Relaxed structures: Pm-3m HoHg(110) on Fm-3m NaCl(100)

5 cells of HoHg(110) on 6 of NaCl(100), with [1-1-2] along [01-3]; the film is strained by +1.8% and −4.1% in the plane and +1.7% along its normal. The learned potential PET-MAD placed the film on the substrate, for up to three pairs of terminations. DFT then relaxed up to 6 Å on each side of the interface, with the rest of the substrate held and the rest of the film rigid, and the same atoms of each slab alone.

The interface (42 Cl, 25 Hg, 25 Ho and 42 Na atoms), relaxed in r2SCAN+rVV10:
134
Lattice="3.9255 7.8509 0 -7.8509 7.8509 0 0 0 44.8" pbc="T T F"
Cl -1.96 1.96 7.029
Cl -5.885 5.886 7.029
Cl -1.96 5.886 7.029
Cl 1.966 5.886 7.029
Cl -5.885 9.811 7.029
Cl -1.96 9.811 7.029
Na -3.922 3.925 7.135
Na 0.003 3.925 7.135
Na -7.848 7.85 7.135
Na -3.922 7.85 7.135
Na 0.003 7.85 7.135
Na -3.922 11.775 7.135
Na -1.952 1.968 9.843
Na -5.877 5.893 9.843
Na -1.952 5.893 9.843
Na 1.974 5.893 9.843
Na -5.877 9.819 9.843
Na -1.952 9.819 9.843
Cl -3.923 3.925 9.874
Cl 0.002 3.925 9.874
Cl -7.848 7.85 9.874
Cl -3.923 7.85 9.874
Cl 0.002 7.85 9.874
Cl -3.923 11.776 9.874
Na 0 0 12.641
Cl -1.963 1.963 12.641
Na -3.925 3.925 12.641
Na 0 3.925 12.641
Cl -5.888 5.888 12.641
Cl -1.963 5.888 12.641
Cl 1.963 5.888 12.641
Na -3.925 7.851 12.641
Na 0 7.851 12.641
Cl -5.888 9.814 12.641
Cl -1.963 9.814 12.641
Na -3.925 11.776 12.641
Cl 0 0 15.417
Na -1.963 1.963 15.417
Cl -3.925 3.925 15.417
Cl 0 3.925 15.417
Na -5.888 5.888 15.417
Na -1.963 5.888 15.417
Na 1.963 5.888 15.417
Cl -3.925 7.851 15.417
Cl 0 7.851 15.417
Na -5.888 9.814 15.417
Na -1.963 9.814 15.417
Cl -3.925 11.776 15.417
Na 0 0 18.193
Cl -1.963 1.963 18.193
Na -3.925 3.925 18.193
Na 0 3.925 18.193
Cl -5.888 5.888 18.193
Cl -1.963 5.888 18.193
Cl 1.963 5.888 18.193
Na -3.925 7.851 18.193
Na 0 7.851 18.193
Cl -5.888 9.814 18.193
Cl -1.963 9.814 18.193
Na -3.925 11.776 18.193
Na 1.956 5.888 20.889
Cl -0.002 7.848 20.943
Na -1.961 9.807 20.891
Cl -3.927 11.773 20.904
Na -1.915 1.922 21.017
Na -2.01 5.919 21.018
Na -5.926 9.848 21.02
Na -1.923 13.694 21.02
Cl -3.863 3.908 21.063
Cl -0.062 3.931 21.063
Cl -7.785 7.836 21.078
Cl -3.991 7.855 21.08
Cl 1.908 5.899 23.514
Cl -1.92 9.793 23.517
Na -3.933 11.775 23.58
Na -0.003 7.849 23.678
Na -0.078 4.151 23.984
Na -3.99 8.122 24.003
Na 0.078 11.527 23.979
Na -3.859 15.406 23.992
Cl -1.676 1.818 24.076
Cl -2.245 6.008 24.082
Cl -5.91 10.054 24.064
Cl -1.939 13.476 24.063
Ho -5.51 10.881 26.829
Ho -2.342 12.615 26.83
Ho -0.968 1.652 26.874
Ho -2.959 6.138 26.876
Hg -0.269 4.624 27.148
Hg 2.725 6.25 27.06
Hg -5.898 7.825 27.121
Hg -2.722 9.387 27.064
Hg 0.265 11.015 27.143
Ho 0 7.817 27.351
Hg 0.791 2.315 29.447
Hg -4.716 5.468 29.447
Hg -3.924 11.741 29.437
Ho -4.324 8.609 29.61
Ho -3.526 14.876 29.617
Ho -1.963 3.892 29.665
Ho 1.206 5.447 29.685
Hg -1.685 7.007 29.659
Hg 1.688 8.626 29.658
Ho -1.204 10.188 29.685
Ho -0.786 1.539 32.201
Hg -0.393 4.679 32.201
Ho -3.141 6.249 32.201
Hg 2.747 6.249 32.201
Hg -5.889 7.819 32.201
Ho -0.001 7.82 32.201
Hg -2.748 9.39 32.201
Ho -5.496 10.96 32.201
Hg 0.392 10.96 32.201
Ho -2.356 12.53 32.201
Hg 0.788 2.319 34.89
Ho -1.958 3.888 34.877
Hg -4.708 5.459 34.89
Ho 1.183 5.458 34.877
Hg -1.568 7.03 34.89
Ho -4.313 8.598 34.877
Hg 1.573 8.6 34.89
Ho -1.173 10.168 34.877
Hg -3.923 11.74 34.89
Ho -3.528 14.879 34.877
Ho -0.782 1.521 37.535
Ho -3.137 6.231 37.535
Ho 0.004 7.801 37.535
Ho -5.492 10.942 37.535
Ho -2.352 12.512 37.535
Hg -0.39 4.663 37.6
Hg 2.751 6.234 37.6
Hg -5.885 7.804 37.6
Hg -2.745 9.374 37.6
Hg 0.395 10.944 37.6

The strained slab of Pm-3m HoHg(110) alone (25 Hg and 25 Ho atoms), relaxed in r2SCAN+rVV10:
50
Lattice="3.9255 7.8509 0 -7.8509 7.8509 0 0 0 24" pbc="T T F"
Ho 0.002 7.809 6.85
Ho -0.783 1.528 6.85
Hg -0.391 4.669 6.876
Ho -3.139 6.239 6.851
Hg 2.75 6.24 6.875
Hg -5.887 7.81 6.876
Hg -2.747 9.379 6.875
Ho -5.494 10.95 6.85
Hg 0.395 10.95 6.876
Ho -2.354 12.519 6.85
Hg 0.786 2.315 9.377
Ho -1.962 3.886 9.432
Hg -4.71 5.455 9.377
Ho 1.179 5.456 9.43
Hg -1.569 7.025 9.377
Ho -4.317 8.597 9.431
Hg 1.571 8.595 9.377
Ho -1.176 10.167 9.431
Hg -3.924 11.736 9.378
Ho -3.532 14.877 9.431
Ho -0.787 1.535 12.002
Hg -0.394 4.676 12.002
Ho -3.142 6.246 12.002
Hg 2.746 6.246 12.002
Hg -5.89 7.816 12.002
Ho -0.002 7.816 12.002
Hg -2.749 9.386 12.002
Ho -5.497 10.956 12.002
Hg 0.391 10.956 12.002
Ho -2.357 12.527 12.002
Hg 0.787 2.316 14.692
Ho -1.959 3.884 14.678
Hg -4.709 5.456 14.692
Ho 1.182 5.454 14.678
Hg -1.569 7.026 14.692
Ho -4.314 8.595 14.678
Hg 1.572 8.596 14.692
Ho -1.174 10.165 14.678
Hg -3.924 11.737 14.692
Ho -3.529 14.875 14.678
Ho -0.783 1.517 17.336
Ho -3.138 6.228 17.336
Ho 0.003 7.798 17.336
Ho -5.493 10.938 17.336
Ho -2.353 12.509 17.336
Hg -0.391 4.66 17.401
Hg 2.75 6.23 17.401
Hg -5.886 7.8 17.401
Hg -2.746 9.37 17.401
Hg 0.394 10.941 17.401
